Relaxed surfaces of LuOF (R-3m)

Miller indices refer to the conventional cell with roughly a = 3.7 Å, c = 18.5 Å. A slab's termination, or an adsorbate's site, needn't be the most stable one. Unless it was free, the lattice is the bulk crystal's, which may come from another functional.

A (0001) slab (6 F, 6 Lu and 6 O atoms), relaxed in r2SCAN:
18
Lattice="3.7226 0 0 -1.8613 3.2239 0 0 0 32.474" pbc="T T F"
F 0 0 7.611
Lu 1.861 1.075 8.679
O 0 2.149 9.22
O 1.861 1.075 10.885
Lu 0 2.149 11.426
F 0 0 12.472
F 0 2.149 13.809
Lu 0 0 14.855
O 1.861 1.075 15.391
O 0 0 17.083
Lu 1.861 1.075 17.619
F 0 2.149 18.665
F 1.861 1.075 20.002
Lu 0 2.149 21.048
O 0 0 21.589
O 0 2.149 23.254
Lu 0 0 23.795
F 1.861 1.075 24.863
